Relaxed structures from a DFT study of the Σ5 (210)[001] symmetric tilt grain boundary in fluorite CoSi2

They can include metastable forms and reference structures, such as a clean host or a free molecule. Learned potentials proposed many of the starting structures, and made any amorphous part.

One form of the boundary (24 Co and 48 Si atoms), relaxed in r2SCAN:
72
Lattice="5.3155 0 0 -2.6578 5.943 0 0 0 28.2477" pbc="T T T"
Si 1.324 0.001 0.603
Si 3.991 0.001 0.603
Co 0 1.805 1.267
Si -1.393 3.575 1.714
Si 1.393 3.575 1.714
Co 0 5.253 2.409
Si 1.391 1.126 2.954
Si 3.924 1.126 2.954
Co 0 2.964 3.591
Co 2.658 2.969 3.655
Si -1.408 4.855 4.152
Si 1.408 4.855 4.152
Co 0 0.731 4.841
Si 1.416 2.386 5.535
Si 3.9 2.386 5.535
Co 0 4.176 5.835
Si 1.381 0.06 6.473
Si 3.935 0.06 6.473
Co 2.658 1.742 7.664
Si -1.379 3.719 7.665
Si 1.379 3.719 7.665
Si 1.386 0.061 8.852
Si 3.929 0.061 8.852
Co 0 4.169 9.397
Si 1.338 2.397 9.935
Si 3.978 2.397 9.935
Co 0 0.605 10.477
Si -1.323 4.765 11.199
Si 1.323 4.765 11.199
Co 2.658 2.969 11.695
Si 1.321 1.189 12.318
Si 3.994 1.189 12.318
Co 0 5.358 12.968
Si -1.34 3.564 13.519
Si 1.34 3.564 13.519
Co 0 1.768 14.09
Si -1.334 5.942 14.727
Si 1.334 5.942 14.727
Co 2.658 4.138 15.391
Si 1.265 2.368 15.838
Si 4.05 2.368 15.838
Co 2.658 0.69 16.533
Si -1.267 4.817 17.078
Si 1.267 4.817 17.078
Co 2.658 2.979 17.715
Co 0 2.974 17.779
Si 1.25 1.088 18.276
Si 4.065 1.088 18.276
Co 2.658 5.212 18.965
Si -1.242 3.557 19.659
Si 1.242 3.557 19.659
Co 2.658 1.767 19.959
Si -1.277 5.883 20.597
Si 1.277 5.883 20.597
Si 1.279 2.224 21.789
Si 4.037 2.224 21.789
Co 0 4.201 21.787
Si -1.272 5.882 22.976
Si 1.272 5.882 22.976
Co 2.658 1.774 23.521
Si -1.32 3.546 24.058
Si 1.32 3.546 24.058
Co 2.658 5.338 24.6
Si 1.334 1.178 25.323
Si 3.981 1.178 25.323
Co 0 2.974 25.819
Si -1.336 4.754 26.442
Si 1.336 4.754 26.442
Co 2.658 0.585 27.092
Si 1.318 2.379 27.643
Si 3.998 2.379 27.643
Co 2.658 4.175 28.213

One form of the boundary (20 Co and 40 Si atoms), relaxed in r2SCAN:
60
Lattice="5.3155 0 0 -2.6578 5.943 0 0 0 23.4932" pbc="T T T"
Si -1.341 3.562 0.419
Si 1.341 3.562 0.419
Co 0 5.308 1.096
Si 1.316 1.185 1.557
Si 3.999 1.185 1.557
Co 2.658 2.963 2.252
Si -1.324 4.759 2.846
Si 1.324 4.759 2.846
Co 0 0.603 3.357
Si 1.278 2.432 3.903
Si 4.037 2.432 3.903
Si 1.378 0.156 5.095
Si 3.938 0.156 5.095
Co 0 4.121 5.088
Si 1.276 2.442 6.283
Si 4.04 2.442 6.283
Co 0 0.614 6.922
Si -1.241 4.768 7.23
Si 1.241 4.768 7.23
Co 2.658 3.108 7.91
Si 1.407 1.291 8.61
Si 3.909 1.291 8.61
Co 0 5.349 9.123
Co 2.658 5.347 9.155
Si -1.268 3.498 9.799
Si 1.268 3.498 9.799
Co 0 1.684 10.364
Si 1.394 0.017 11.059
Si 3.922 0.017 11.059
Co 2.658 4.166 11.475
Si 1.317 2.381 12.165
Si 3.998 2.381 12.165
Co 2.658 0.635 12.842
Si -1.341 4.758 13.303
Si 1.341 4.758 13.303
Co 0 2.98 13.998
Si 1.334 1.184 14.593
Si 3.982 1.184 14.593
Co 2.658 5.34 15.103
Si -1.379 3.511 15.65
Si 1.379 3.511 15.65
Co 2.658 1.822 16.835
Si -1.28 5.787 16.842
Si 1.28 5.787 16.842
Si -1.382 3.501 18.03
Si 1.382 3.501 18.03
Co 2.658 5.329 18.669
Si 1.417 1.175 18.977
Si 3.899 1.175 18.977
Co 0 2.835 19.656
Si -1.251 4.652 20.357
Si 1.251 4.652 20.357
Co 0 0.596 20.902
Co 2.658 0.594 20.87
Si 1.39 2.445 21.545
Si 3.925 2.445 21.545
Co 2.658 4.259 22.111
Si -1.264 5.926 22.806
Si 1.264 5.926 22.806
Co 0 1.777 23.221

One form of the boundary (40 Co and 80 Si atoms), relaxed in r2SCAN:
120
Lattice="7.9733 5.943 0 -2.6578 5.943 0 0 0 23.8562" pbc="T T T"
Si 2.647 5.434 0.334
Si 5.311 5.428 0.339
Si 0.012 5.425 0.352
Si 5.303 11.364 0.356
Co 1.32 1.248 0.997
Co 3.988 7.207 0.986
Si 2.66 3.047 1.54
Si -0.005 3.062 1.54
Si 2.642 8.995 1.546
Si 5.32 9.01 1.549
Co 1.348 4.848 2.131
Co 3.962 10.801 2.14
Si 2.679 6.599 2.74
Si 5.299 6.622 2.745
Si 0.009 0.664 2.761
Si -0.025 6.584 2.753
Co 1.314 8.365 3.366
Co 6.653 8.422 3.394
Si 2.668 4.243 3.883
Si 0.082 4.252 3.879
Si 5.287 4.262 3.89
Si 5.247 10.217 3.882
Co -1.316 5.948 4.702
Co 3.977 6.009 4.667
Si 2.654 7.849 5.047
Si 5.191 7.869 4.997
Si 0.118 1.85 5.053
Si 0 7.768 5.104
Co 1.441 3.612 5.729
Co 3.873 9.585 5.746
Co -1.312 3.501 5.791
Si 2.378 5.741 6.269
Si 5.616 5.823 6.265
Si 0.029 5.429 6.43
Si 5.288 11.433 6.421
Co 4.032 4.504 6.889
Si 2.641 2.878 7.606
Si 0.103 3.043 7.578
Si 2.67 8.788 7.612
Si 5.23 8.955 7.562
Co 6.67 7.164 7.839
Co 1.288 6.957 7.863
Si 2.714 5.239 8.723
Si 5.294 5.289 8.706
Si 5.255 11.281 8.812
Si 0.047 5.274 8.851
Co 3.994 9.45 9.348
Co 1.344 3.489 9.378
Si -0.024 1.722 9.881
Si 0.023 7.641 9.882
Si 2.643 7.633 9.869
Si 5.354 7.655 9.859
Co 4.005 5.896 10.443
Co -1.339 5.875 10.465
Si 2.677 4.109 11.133
Si 5.324 4.105 11.132
Si 0.002 4.085 11.155
Si 5.309 10.027 11.153
Co 1.337 8.238 11.658
Co 6.645 8.23 11.669
Si 0.013 0.522 12.284
Si 0.004 6.457 12.267
Si 2.668 6.452 12.262
Si 5.304 6.46 12.28
Co 1.328 4.679 12.914
Co 3.995 10.638 12.925
Si -0.004 2.876 13.477
Si 2.674 2.891 13.474
Si 2.655 8.839 13.468
Si 5.32 8.824 13.468
Co 1.354 1.085 14.068
Co 3.968 7.038 14.059
Si 0.017 5.264 14.673
Si 2.637 5.287 14.668
Si 5.34 5.302 14.681
Si 5.306 11.222 14.689
Co -1.338 3.464 15.323
Co 4.001 3.521 15.294
Si 0.069 1.669 15.81
Si 0.029 7.624 15.818
Si 2.647 7.643 15.811
Si 5.234 7.634 15.807
Co 1.339 5.877 16.595
Co 6.632 5.938 16.63
Si 0.124 4.017 16.925
Si 2.661 4.036 16.975
Si 5.316 4.118 17.032
Si 5.198 10.035 16.981
Co 1.443 2.301 17.674
Co 3.875 8.274 17.657
Co 6.627 8.385 17.719
Si -0.301 6.063 18.193
Si 2.938 6.145 18.197
Si 0.027 0.453 18.349
Si 5.286 6.457 18.358
Co 1.284 7.382 18.817
Si 0.085 2.931 19.49
Si 2.645 3.098 19.54
Si 5.212 8.843 19.506
Si 2.674 9.008 19.534
Co -1.355 4.722 19.767
Co 4.028 4.929 19.791
Si 0.022 6.597 20.635
Si 0.06 0.605 20.741
Si 2.602 6.647 20.651
Si 5.269 6.612 20.78
Co 1.322 2.436 21.276
Co 3.972 8.397 21.306
Si -0.038 4.231 21.787
Si 5.293 4.245 21.811
Si 2.673 4.253 21.797
Si 5.339 10.164 21.809
Co 1.31 5.99 22.371
Co 6.655 6.011 22.393
Si 0.006 1.859 23.081
Si -0.008 7.781 23.06
Si 2.639 7.777 23.061
Si 5.314 7.801 23.083
Co 3.979 3.648 23.586
Co -1.33 3.656 23.597

The boundary's supercell (72 Co and 144 Si atoms), relaxed in r2SCAN:
216
Lattice="7.9733 5.943 0 -7.9733 5.943 0 0 0 28.2477" pbc="T T T"
Si -6.65 5.945 0.601
Si -3.983 5.945 0.601
Si -1.334 5.945 0.601
Si 1.333 5.944 0.602
Si 3.981 5.944 0.601
Si 6.648 5.945 0.601
Co -0.001 1.805 1.266
Co -2.658 7.748 1.264
Co 2.657 7.748 1.265
Si -3.923 3.575 1.711
Si -1.394 3.575 1.712
Si 1.391 3.575 1.711
Si 3.922 3.575 1.711
Si -1.265 9.518 1.711
Si 1.265 9.519 1.711
Co -5.316 5.253 2.407
Co -0.002 5.253 2.407
Co 5.315 5.254 2.406
Si -1.393 1.126 2.951
Si 1.391 1.126 2.951
Si -4.05 7.07 2.951
Si -1.267 7.07 2.951
Si 1.265 7.069 2.951
Si 4.048 7.069 2.951
Co -0.002 2.964 3.591
Co -2.658 8.907 3.587
Co 2.658 8.907 3.59
Co -2.659 2.968 3.654
Co 2.656 2.97 3.653
Co 0.001 8.913 3.653
Si -3.908 4.857 4.15
Si -1.409 4.857 4.15
Si 3.907 4.856 4.149
Si -1.251 10.799 4.148
Si 1.405 4.856 4.15
Si 1.251 10.799 4.15
Co 0 0.732 4.841
Co -2.658 6.677 4.839
Co 2.657 6.675 4.84
Si -1.418 2.386 5.536
Si 1.413 2.39 5.534
Si -4.078 8.331 5.533
Si -1.239 8.331 5.532
Si 1.244 8.333 5.533
Si 4.074 8.328 5.536
Co -5.311 4.181 5.833
Co -0.005 4.18 5.834
Co 5.315 4.174 5.83
Si -6.593 6.005 6.473
Si -4.035 6.009 6.475
Si -1.281 6.009 6.475
Si 1.278 6.005 6.473
Si 4.034 5.997 6.471
Si 6.594 5.998 6.471
Si -3.924 3.719 7.663
Si -1.392 3.719 7.663
Si 1.371 3.722 7.662
Si 3.94 3.72 7.663
Co -5.321 7.693 7.663
Co 0.006 7.692 7.663
Co 5.315 7.662 7.66
Si -1.283 9.663 7.662
Si 1.287 9.664 7.662
Si -4.041 6.011 8.85
Si -1.273 6.011 8.85
Si -6.586 6.006 8.852
Si 1.272 6.006 8.852
Si 4.042 5.999 8.853
Si 6.589 5.999 8.853
Co -5.309 4.172 9.393
Co -0.005 4.172 9.393
Co 5.316 4.166 9.397
Si -1.34 2.396 9.931
Si 1.338 2.399 9.931
Si -3.999 8.34 9.933
Si -1.316 8.34 9.934
Si 1.321 8.342 9.931
Si 3.999 8.339 9.931
Co 0.001 0.605 10.477
Co 2.658 6.548 10.477
Co -2.657 6.55 10.479
Si -3.991 4.766 11.199
Si -1.323 4.766 11.2
Si 1.32 4.765 11.198
Si 3.994 4.765 11.2
Si -1.335 10.708 11.2
Si 1.339 10.708 11.198
Co -2.657 2.967 11.692
Co 2.656 2.969 11.691
Co 0.003 8.912 11.692
Si -1.321 1.188 12.318
Si 1.323 1.188 12.319
Si -3.98 7.132 12.319
Si -1.335 7.133 12.319
Si 1.337 7.131 12.319
Si 3.98 7.131 12.319
Co -5.314 5.357 12.967
Co 0 5.358 12.968
Co 5.316 5.357 12.967
Si -3.974 3.563 13.517
Si -1.34 3.563 13.517
Si 1.341 3.563 13.517
Si 3.975 3.563 13.517
Si -1.315 9.506 13.517
Si 1.318 9.506 13.518
Co 0.001 1.766 14.088
Co -2.657 7.71 14.089
Co 2.659 7.709 14.089
Si -6.648 5.941 14.724
Si -3.981 5.942 14.725
Si -1.333 5.942 14.725
Si 1.334 5.941 14.725
Si 3.983 5.941 14.725
Si 6.65 5.941 14.725
Co -2.657 4.138 15.389
Co 2.658 4.138 15.388
Co 0.001 10.081 15.39
Si -1.265 2.367 15.835
Si 1.265 2.367 15.835
Si -3.922 8.311 15.835
Si -1.391 8.311 15.835
Si 1.394 8.311 15.836
Si 3.923 8.311 15.835
Co -5.315 6.632 16.53
Co 0.002 6.633 16.531
Co 5.316 6.633 16.531
Si -4.048 4.816 17.075
Si -1.265 4.816 17.075
Si 1.267 4.816 17.075
Si 4.05 4.816 17.075
Si -1.391 10.759 17.075
Si 1.393 10.759 17.075
Co -2.658 2.979 17.714
Co 2.658 2.978 17.711
Co 0.002 8.922 17.715
Co -0.001 2.973 17.777
Co -2.656 8.916 17.777
Co 2.659 8.918 17.778
Si -1.251 1.087 18.274
Si 1.251 1.087 18.272
Si -3.907 7.03 18.272
Si -1.405 7.03 18.274
Si 1.409 7.029 18.274
Si 3.908 7.028 18.274
Co -2.657 5.211 18.964
Co 2.658 5.208 18.963
Co 0 11.154 18.965
Si -4.074 3.557 19.66
Si -1.244 3.552 19.657
Si 1.239 3.555 19.656
Si 4.078 3.555 19.657
Si -1.413 9.496 19.658
Si 1.418 9.5 19.66
Co -5.315 7.712 19.954
Co 0.005 7.706 19.957
Co 5.311 7.705 19.957
Si -6.594 5.888 20.595
Si -4.034 5.889 20.595
Si -1.278 5.881 20.597
Si 1.281 5.877 20.599
Si 4.035 5.877 20.598
Si 6.593 5.881 20.597
Si -1.287 2.221 21.786
Si 1.283 2.223 21.786
Co -5.315 4.224 21.784
Co -0.006 4.194 21.787
Co 5.321 4.193 21.786
Si -3.94 8.166 21.786
Si -1.371 8.164 21.786
Si 1.392 8.167 21.787
Si 3.924 8.167 21.786
Si -6.589 5.887 22.977
Si -4.042 5.887 22.977
Si -1.272 5.88 22.976
Si 1.273 5.875 22.974
Si 4.041 5.875 22.974
Si 6.586 5.88 22.975
Co -5.316 7.72 23.521
Co 0.005 7.714 23.517
Co 5.309 7.714 23.517
Si -3.999 3.547 24.055
Si -1.321 3.544 24.055
Si 1.315 3.546 24.057
Si 3.999 3.546 24.057
Si -1.338 9.486 24.055
Si 1.34 9.49 24.055
Co -2.658 5.338 24.601
Co 2.657 5.336 24.603
Co -0.001 11.281 24.6
Si -1.339 1.178 25.322
Si 1.335 1.178 25.324
Si -3.994 7.121 25.324
Si -1.32 7.121 25.322
Si 1.323 7.12 25.323
Si 3.991 7.12 25.323
Co -0.003 2.974 25.815
Co -2.656 8.917 25.815
Co 2.657 8.919 25.815
Si -3.98 4.755 26.443
Si -1.337 4.755 26.443
Si 1.335 4.753 26.443
Si 3.98 4.753 26.443
Si -1.323 10.698 26.442
Si 1.321 10.698 26.442
Co -5.316 6.529 27.091
Co 0 6.528 27.091
Co 5.314 6.529 27.091
Si -1.318 2.38 27.642
Si 1.315 2.38 27.641
Si -3.975 8.323 27.641
Si -1.341 8.323 27.641
Si 1.34 8.323 27.641
Si 3.974 8.323 27.641
Co -2.659 4.177 28.213
Co 2.657 4.176 28.212
Co -0.001 10.12 28.212

The cleaved cell (24 Co and 48 Si atoms, net moment 2 μB), relaxed in r2SCAN:
72
Lattice="5.3155 0 0 -2.6578 5.943 0 0 0 41.2477" pbc="T T F"
Si -1.285 3.521 7.098
Si 1.288 3.521 7.098
Co 2.659 1.817 7.566
Si 1.303 0.02 8.114
Si 4.015 0.02 8.114
Co 0.002 4.2 8.816
Si 1.343 2.387 9.362
Si 3.975 2.387 9.362
Co 0.002 0.614 9.943
Si -1.33 4.79 10.561
Si 1.334 4.79 10.561
Co 2.659 2.999 11.14
Si 1.338 1.197 11.721
Si 3.98 1.197 11.721
Co 0.002 5.357 12.361
Si -1.338 3.578 12.933
Si 1.341 3.578 12.933
Co 0.002 1.773 13.49
Si 1.327 0.004 14.122
Si 3.992 0.004 14.122
Co 2.659 4.151 14.805
Si 1.268 2.377 15.241
Si 4.051 2.377 15.241
Co 2.659 0.691 15.926
Si -1.268 4.823 16.486
Si 1.272 4.823 16.486
Co 2.659 2.983 17.126
Co 0.002 2.981 17.18
Si 1.256 1.098 17.679
Si 4.062 1.098 17.679
Co 2.659 5.226 18.376
Si -1.24 3.563 19.059
Si 1.244 3.563 19.059
Co 2.659 1.774 19.372
Si -1.278 5.892 20.008
Si 1.281 5.892 20.008
Si 1.288 2.233 21.199
Si 4.031 2.233 21.199
Co 0.002 4.208 21.197
Si -1.271 5.892 22.391
Si 1.274 5.892 22.391
Co 2.659 1.784 22.936
Si -1.316 3.555 23.474
Si 1.319 3.555 23.474
Co 2.659 5.347 24.018
Si 1.339 1.186 24.743
Si 3.98 1.186 24.743
Co 0.002 2.984 25.234
Si -1.338 4.762 25.862
Si 1.341 4.762 25.862
Co 2.659 0.587 26.51
Si 1.32 2.383 27.058
Si 3.999 2.383 27.058
Co 2.659 4.177 27.63
Si 1.329 0.004 28.277
Si 3.99 0.004 28.277
Co 0.002 1.815 28.903
Si -1.395 3.576 29.396
Si 1.399 3.576 29.396
Co 0.002 5.249 30.081
Si 1.414 1.134 30.6
Si 3.904 1.134 30.6
Co 0.002 2.992 31.248
Co 2.659 2.968 31.288
Si -1.392 4.84 31.892
Si 1.395 4.84 31.892
Co 0.002 0.755 32.312
Si 1.399 2.42 33.291
Si 3.92 2.42 33.291
Co 0.002 4.242 33.605
Si 1.25 0.037 34.15
Si 4.069 0.037 34.15

The cleaved cell (24 Co and 48 Si atoms, net moment 1.1 μB), relaxed in r2SCAN:
72
Lattice="5.3155 0 0 -2.6578 5.943 0 0 0 41.2477" pbc="T T F"
Si -1.376 5.927 7.08
Si 1.379 5.927 7.08
Co 0.002 4.213 7.544
Si 1.351 2.402 8.089
Si 3.968 2.402 8.089
Co 0.002 0.638 8.828
Si -1.312 4.765 9.341
Si 1.315 4.765 9.341
Co 2.659 2.995 9.927
Si 1.359 1.21 10.539
Si 3.96 1.21 10.539
Co 0.002 5.34 11.14
Si -1.347 3.568 11.73
Si 1.35 3.568 11.73
Co 0.002 1.769 12.296
Si -1.324 5.939 12.917
Si 1.327 5.939 12.917
Co 2.659 4.145 13.6
Si 1.268 2.373 14.044
Si 4.051 2.373 14.044
Co 2.659 0.684 14.727
Si -1.269 4.817 15.283
Si 1.272 4.817 15.283
Co 2.659 2.98 15.928
Co 0.002 2.975 15.982
Si 1.257 1.093 16.478
Si 4.062 1.093 16.478
Co 2.659 5.221 17.177
Si -1.24 3.557 17.86
Si 1.243 3.557 17.86
Co 2.659 1.77 18.174
Si -1.278 5.887 18.808
Si 1.281 5.887 18.808
Si 1.29 2.228 20.001
Si 4.029 2.228 20.001
Co 0.002 4.201 20
Si -1.271 5.887 21.191
Si 1.274 5.887 21.191
Co 2.659 1.779 21.74
Si -1.316 3.55 22.275
Si 1.319 3.55 22.275
Co 2.659 5.342 22.817
Si 1.339 1.179 23.545
Si 3.98 1.179 23.545
Co 0.002 2.976 24.036
Si -1.338 4.756 24.66
Si 1.341 4.756 24.66
Co 2.659 0.581 25.313
Si 1.317 2.377 25.863
Si 4.002 2.377 25.863
Co 2.659 4.176 26.425
Si 1.327 0.001 27.079
Si 3.992 0.001 27.079
Co 0.002 1.799 27.724
Si -1.395 3.58 28.185
Si 1.398 3.58 28.185
Co 0.002 5.256 28.883
Si 1.389 1.125 29.444
Si 3.93 1.125 29.444
Co 0.002 2.953 30.008
Co 2.659 2.976 30.084
Si -1.412 4.875 30.669
Si 1.416 4.875 30.669
Co 0.002 0.739 31.313
Si 1.404 2.401 31.986
Si 3.914 2.401 31.986
Co 0.002 4.175 32.227
Si 1.365 0.021 33.128
Si 3.954 0.021 33.128
Co 2.659 1.893 33.768
Si -1.228 3.688 34.168
Si 1.231 3.688 34.168

One form of the boundary (24 Co and 48 Si atoms, net moment 1.3 μB), relaxed in r2SCAN:
72
Lattice="5.3155 0 0 -2.6578 5.943 0 0 0 28.2522" pbc="T T T"
Si 1.323 0.003 0.607
Si 3.993 0.003 0.607
Co 0 1.807 1.265
Si -1.392 3.577 1.722
Si 1.392 3.577 1.722
Co 0 5.262 2.408
Si 1.39 1.13 2.959
Si 3.926 1.13 2.959
Co 0 2.965 3.593
Co 2.658 2.971 3.657
Si -1.406 4.853 4.154
Si 1.406 4.853 4.154
Co 0 0.727 4.847
Si 1.415 2.389 5.533
Si 3.901 2.389 5.533
Co 0 4.177 5.843
Si 1.381 0.062 6.478
Si 3.935 0.062 6.478
Co 2.658 1.744 7.676
Si -1.375 3.718 7.669
Si 1.375 3.718 7.669
Si 1.385 0.058 8.858
Si 3.93 0.058 8.858
Co 0 4.167 9.404
Si 1.339 2.395 9.939
Si 3.977 2.395 9.939
Co 0 0.603 10.484
Si -1.323 4.763 11.206
Si 1.323 4.763 11.206
Co 2.658 2.968 11.701
Si 1.321 1.189 12.324
Si 3.994 1.189 12.324
Co 0 5.358 12.973
Si -1.339 3.563 13.525
Si 1.339 3.563 13.525
Co 0 1.768 14.096
Si -1.335 5.94 14.733
Si 1.335 5.94 14.733
Co 2.658 4.136 15.392
Si 1.266 2.366 15.848
Si 4.05 2.366 15.848
Co 2.658 0.681 16.534
Si -1.268 4.813 17.085
Si 1.268 4.813 17.085
Co 2.658 2.978 17.72
Co 0 2.971 17.783
Si 1.252 1.09 18.28
Si 4.064 1.09 18.28
Co 2.658 5.216 18.974
Si -1.243 3.554 19.659
Si 1.243 3.554 19.659
Co 2.658 1.766 19.969
Si -1.277 5.881 20.604
Si 1.277 5.881 20.604
Si 1.283 2.225 21.795
Si 4.033 2.225 21.795
Co 0 4.199 21.802
Si -1.272 5.885 22.985
Si 1.272 5.885 22.985
Co 2.658 1.776 23.53
Si -1.319 3.548 24.065
Si 1.319 3.548 24.065
Co 2.658 5.34 24.61
Si 1.335 1.18 25.332
Si 3.981 1.18 25.332
Co 0 2.975 25.827
Si -1.336 4.754 26.45
Si 1.336 4.754 26.45
Co 2.658 0.585 27.099
Si 1.319 2.38 27.651
Si 3.997 2.38 27.651
Co 2.658 4.175 28.222

One form of the boundary (20 Co and 40 Si atoms, net moment 1.2 μB), relaxed in r2SCAN:
60
Lattice="5.3155 0 0 -2.6578 5.943 0 0 0 23.4931" pbc="T T T"
Si -1.34 3.563 0.424
Si 1.34 3.563 0.424
Co 0 5.311 1.099
Si 1.317 1.187 1.56
Si 3.998 1.187 1.56
Co 2.658 2.966 2.257
Si -1.323 4.76 2.85
Si 1.323 4.76 2.85
Co 0 0.603 3.358
Si 1.278 2.432 3.907
Si 4.038 2.432 3.907
Si 1.376 0.156 5.098
Si 3.94 0.156 5.098
Co 0 4.125 5.091
Si 1.276 2.442 6.286
Si 4.04 2.442 6.286
Co 0 0.614 6.921
Si -1.242 4.768 7.238
Si 1.242 4.768 7.238
Co 2.658 3.103 7.911
Si 1.405 1.287 8.615
Si 3.91 1.287 8.615
Co 0 5.349 9.127
Co 2.658 5.345 9.162
Si -1.268 3.5 9.801
Si 1.268 3.5 9.801
Co 0 1.689 10.372
Si 1.394 0.015 11.059
Si 3.922 0.015 11.059
Co 2.658 4.164 11.483
Si 1.318 2.38 12.171
Si 3.998 2.38 12.171
Co 2.658 0.632 12.846
Si -1.34 4.756 13.307
Si 1.34 4.756 13.307
Co 0 2.977 14.003
Si 1.334 1.183 14.597
Si 3.981 1.183 14.597
Co 2.658 5.34 15.105
Si -1.38 3.511 15.653
Si 1.38 3.511 15.653
Co 2.658 1.818 16.837
Si -1.282 5.787 16.845
Si 1.282 5.787 16.845
Si -1.382 3.501 18.032
Si 1.382 3.501 18.032
Co 2.658 5.328 18.668
Si 1.416 1.175 18.985
Si 3.9 1.175 18.985
Co 0 2.84 19.658
Si -1.252 4.656 20.361
Si 1.252 4.656 20.361
Co 0 0.598 20.908
Co 2.658 0.594 20.874
Si 1.389 2.443 21.548
Si 3.926 2.443 21.548
Co 2.658 4.254 22.118
Si -1.264 5.928 22.806
Si 1.264 5.928 22.806
Co 0 1.779 23.229

One form of the boundary (60 Co and 120 Si atoms), relaxed in r2SCAN:
180
Lattice="7.9733 -5.943 0 7.9733 5.943 0 0 0 23.8781" pbc="T T T"
Si 6.64 -3.394 0.263
Si 9.312 -3.393 0.269
Si 3.979 2.543 0.253
Si 6.647 2.539 0.254
Si 9.289 2.539 0.275
Si 11.974 2.542 0.267
Co 2.634 -1.64 0.915
Co 8 -1.622 0.926
Co 13.286 -1.629 0.894
Si 1.326 0.18 1.455
Si 3.978 0.175 1.459
Si 6.623 0.166 1.464
Si 9.327 0.181 1.468
Si 11.952 0.173 1.467
Si 14.634 0.162 1.458
Co 13.298 1.959 2.049
Co 7.952 1.947 2.056
Co 2.67 1.971 2.056
Si 6.632 3.725 2.648
Si 3.948 -2.24 2.669
Si 6.665 -2.222 2.652
Si 9.302 -2.219 2.677
Si 11.975 -2.212 2.665
Si 9.318 3.7 2.676
Co 5.271 -0.445 3.274
Co 10.635 -0.406 3.337
Co 8.013 5.5 3.285
Si 6.672 -4.566 3.783
Si 9.33 -4.567 3.833
Si 3.963 1.377 3.84
Si 6.61 1.374 3.793
Si 9.263 1.396 3.832
Si 12.001 1.4 3.831
Co 7.967 -2.825 4.582
Co 5.323 3.119 4.579
Co 10.629 3.115 4.593
Si 6.632 -0.988 4.918
Si 9.193 -0.915 4.928
Si 12.073 -0.913 4.928
Si 6.652 4.957 4.924
Si 1.389 -0.99 5.008
Si 3.928 -0.992 5.004
Co 7.823 0.744 5.647
Co 13.438 0.75 5.648
Co 2.66 0.775 5.695
Si 6.364 -3.046 6.209
Si 9.487 -2.976 6.249
Si 11.776 -2.974 6.248
Si 6.924 2.892 6.205
Si 9.284 2.507 6.285
Si 11.977 2.509 6.286
Co 7.958 -4.382 6.827
Co 5.329 1.558 6.821
Si 9.207 0.041 7.365
Si 12.053 0.045 7.364
Si 1.344 -0.112 7.51
Si 3.971 -0.113 7.512
Si 6.643 -0.141 7.52
Si 14.618 -0.137 7.519
Co 8.014 3.996 7.846
Co 5.274 -1.948 7.855
Co 10.632 -1.759 7.877
Si 4 2.243 8.65
Si 6.657 -3.734 8.662
Si 9.289 -3.698 8.651
Si 6.63 2.207 8.658
Si 9.216 2.277 8.702
Si 12.043 2.278 8.705
Co 10.632 0.409 9.224
Co 8.024 0.409 9.263
Co 13.236 0.409 9.263
Co 2.657 0.465 9.259
Si 6.611 -1.368 9.803
Si 9.259 -1.43 9.835
Si 12.005 -1.432 9.832
Si 3.98 -1.342 9.814
Si 6.676 4.574 9.798
Si 9.305 4.602 9.811
Co 7.95 -3.146 10.393
Co 5.341 2.796 10.39
Co 10.626 2.753 10.353
Si 6.64 -4.925 11.051
Si 9.302 -4.905 11.053
Si 3.987 1.038 11.054
Si 6.648 1.014 11.054
Si 9.234 1.049 11.134
Si 12.024 1.053 11.133
Co 5.304 -0.774 11.589
Co 10.635 -0.732 11.555
Co 7.979 5.168 11.588
Si 3.973 -2.542 12.206
Si 6.657 -2.539 12.214
Si 9.3 -2.539 12.193
Si 11.968 -2.543 12.192
Si 6.634 3.393 12.208
Si 9.307 3.394 12.202
Co 2.661 1.629 12.833
Co 7.946 1.622 12.865
Co 13.313 1.64 12.854
Si 1.313 -0.162 13.397
Si 3.995 -0.173 13.406
Si 6.62 -0.181 13.407
Si 9.324 -0.166 13.403
Si 11.969 -0.175 13.398
Si 14.621 -0.18 13.395
Co 2.649 -1.959 13.988
Co 13.277 -1.971 13.995
Co 7.995 -1.947 13.995
Si 6.628 -3.7 14.615
Si 9.315 -3.725 14.587
Si 3.972 2.212 14.604
Si 6.645 2.219 14.616
Si 9.282 2.222 14.591
Si 11.999 2.24 14.608
Co 7.934 -5.5 15.224
Co 10.676 0.445 15.213
Co 5.312 0.406 15.276
Si 9.337 -1.374 15.732
Si 9.274 4.566 15.722
Si 3.945 -1.4 15.77
Si 6.684 -1.396 15.772
Si 11.984 -1.377 15.779
Si 6.617 4.567 15.772
Co 5.317 -3.115 16.533
Co 10.623 -3.119 16.518
Co 7.98 2.825 16.521
Si 3.874 0.913 16.867
Si 6.754 0.915 16.867
Si 1.321 0.986 16.863
Si 9.315 0.988 16.857
Si 12.019 0.992 16.943
Si 14.558 0.99 16.947
Co 2.509 -0.75 17.587
Co 13.286 -0.775 17.634
Co 8.124 -0.744 17.586
Si 9.023 -2.892 18.144
Si 9.583 3.046 18.148
Si 3.97 -2.509 18.225
Si 6.663 -2.507 18.224
Si 4.171 2.974 18.187
Si 6.459 2.976 18.189
Co 10.618 -1.558 18.76
Co 7.989 4.382 18.766
Si 3.893 -0.045 19.303
Si 6.74 -0.041 19.304
Si 14.603 0.112 19.449
Si 1.329 0.137 19.458
Si 9.304 0.141 19.459
Si 11.975 0.113 19.451
Co 7.933 -3.996 19.785
Co 5.315 1.759 19.816
Co 10.673 1.948 19.794
Si 3.904 -2.278 20.644
Si 6.731 -2.277 20.641
Si 9.316 -2.207 20.597
Si 11.947 -2.243 20.589
Si 6.658 3.698 20.59
Si 9.289 3.734 20.601
Co 13.29 -0.465 21.198
Co 2.71 -0.409 21.202
Co 5.315 -0.409 21.163
Co 7.923 -0.409 21.203
Si 6.642 -4.602 21.75
Si 9.271 -4.574 21.737
Si 9.335 1.368 21.742
Si 11.967 1.342 21.753
Si 3.942 1.432 21.771
Si 6.688 1.43 21.774
Co 5.32 -2.753 22.292
Co 10.606 -2.796 22.329
Co 7.996 3.146 22.332
Si 9.298 -1.014 22.993
Si 11.96 -1.038 22.993
Si 6.644 4.905 22.992
Si 9.306 4.925 22.99
Si 3.922 -1.053 23.072
Si 6.713 -1.049 23.073
Co 7.968 -5.168 23.527
Co 5.311 0.732 23.494
Co 10.643 0.774 23.528
